Relaxed structures from a DFT study of acetic acid adsorbed on hydroxylated bixbyite Y2O3(111), with 3.1 bridging OH per nm²

They can include metastable forms and reference structures, such as a clean host or a free molecule. Learned potentials proposed many of the starting structures, and made any amorphous part.

A slab (H12O78Y48), relaxed in r2SCAN+rVV10 with the first 49 atoms held:
138
Lattice="14.9658 0 0 -7.4829 12.9608 0 0 0 28" pbc="T T F"
H -1.825 3.313 5.002
H 5.525 9.718 5.001
H -3.696 12.884 5
H 0.259 6.599 5.153
H -1.896 9.438 5.152
H 1.629 9.884 5.155
O -1.912 3.443 5.949
O 5.454 9.578 5.948
O -3.539 12.895 5.947
O 0.044 6.606 6.089
O -1.782 9.615 6.089
O 1.737 9.692 6.09
O 3.625 6.319 6.573
O -3.821 6.657 6.573
O 0.195 12.936 6.573
O 10.947 0.073 6.771
O 9.253 3.142 6.771
O 2.075 3.438 6.77
O 5.58 3.372 6.772
O 7.615 6.438 6.772
O 9.425 9.44 6.77
Y -1.958 5.545 7.085
Y 3.656 8.487 7.086
Y -1.699 11.879 7.085
Y 3.739 2.058 7.239
Y 7.326 2.067 7.162
Y 11.31 2.204 7.24
Y 9.509 5.306 7.162
Y 5.612 5.577 7.162
Y 7.397 8.688 7.24
Y 1.765 5.472 7.426
Y -0.001 8.637 7.362
Y -3.624 8.691 7.426
Y 1.857 11.748 7.427
Y 0.221 2.395 7.503
Y -5.519 11.567 7.505
Y 5.295 11.95 7.504
O 1.839 0.818 7.775
O 13.335 1.179 7.775
O 7.274 10.954 7.776
O 5.481 0.798 8.087
O 11.531 4.343 8.086
O -0.264 4.528 8.118
O 5.435 7.81 8.087
O 3.69 10.464 8.118
O -3.429 10.92 8.118
O -1.657 7.545 8.301
O 1.773 7.75 8.301
O -0.12 10.617 8.302
O 7.571 2.313 9.308
O 5.702 5.242 9.309
O 9.173 5.396 9.308
O 11.025 1.926 9.477
O 3.641 2.444 9.477
O 7.781 8.581 9.478
O 2.045 5.157 9.643
O -4.038 8.606 9.643
O 1.991 12.149 9.643
O 0.229 2.147 9.732
O -5.736 11.684 9.733
O 5.505 12.081 9.733
Y 2.101 0.946 10.112
Y 13.093 1.343 10.111
Y 7.253 10.663 10.112
Y 5.616 1.342 10.189
Y 10.992 4.189 10.189
Y 5.838 7.421 10.189
Y 0.006 4.32 10.323
Y -3.742 10.791 10.323
Y 3.735 10.8 10.323
Y 7.482 4.317 10.36
Y 9.129 1.214 10.488
Y 3.972 4.442 10.488
Y 1.876 7.293 10.536
Y 9.345 7.295 10.488
Y -2.104 7.684 10.536
Y 0.225 10.935 10.536
O -0.225 6.486 10.909
O 1.974 9.519 10.91
O -1.753 9.907 10.91
O 4.025 0.022 11.009
O 12.931 3.47 11.008
O 5.491 9.459 11.008
O 7.186 0.06 11.189
O 11.318 6.189 11.189
O 3.943 6.703 11.19
O 5.785 3.23 11.393
O 9.273 3.391 11.393
O 7.389 6.331 11.393
O 13.183 0.864 12.349
O 1.642 1.107 12.348
O 7.622 10.98 12.349
O 0.273 4.121 12.53
O -4.049 10.659 12.53
O 3.774 11.133 12.53
O 9.533 0.827 12.586
O 3.434 4.286 12.586
O 9.479 7.838 12.586
O 1.638 7.464 12.855
O -1.837 7.804 12.856
O 0.196 10.644 12.856
Y -0.207 6.239 13.147
Y 2.179 9.658 13.148
Y -1.975 10.015 13.148
Y -1.761 3.156 13.215
Y 5.626 9.854 13.215
Y -3.868 12.902 13.216
Y 7.482 12.958 13.285
Y 3.653 6.43 13.425
Y -3.739 6.577 13.425
Y 0.084 12.905 13.425
Y 9.354 3.051 13.544
Y 5.45 3.329 13.544
Y 7.643 6.571 13.544
Y 11.318 0.145 13.572
Y 1.953 3.082 13.573
Y 9.177 9.724 13.572
O 7.347 2.191 13.924
O -2.065 5.195 13.874
O 9.391 5.263 13.924
O 5.708 5.497 13.924
O 4.012 8.571 13.875
O -1.949 12.146 13.875
O 3.811 1.966 14.096
O 11.353 2.313 14.095
O 7.282 8.671 14.095
O -0.048 2.031 14.562
O 5.745 11.898 14.56
O -5.699 11.982 14.563
O 1.885 5.211 14.701
O -3.911 8.717 14.701
O 2.025 11.981 14.7
H -0.281 2.042 15.494
H 5.852 11.688 15.491
H -5.571 12.179 15.494
H 1.797 5.337 15.65
H -3.759 8.728 15.65
H 1.959 11.844 15.649
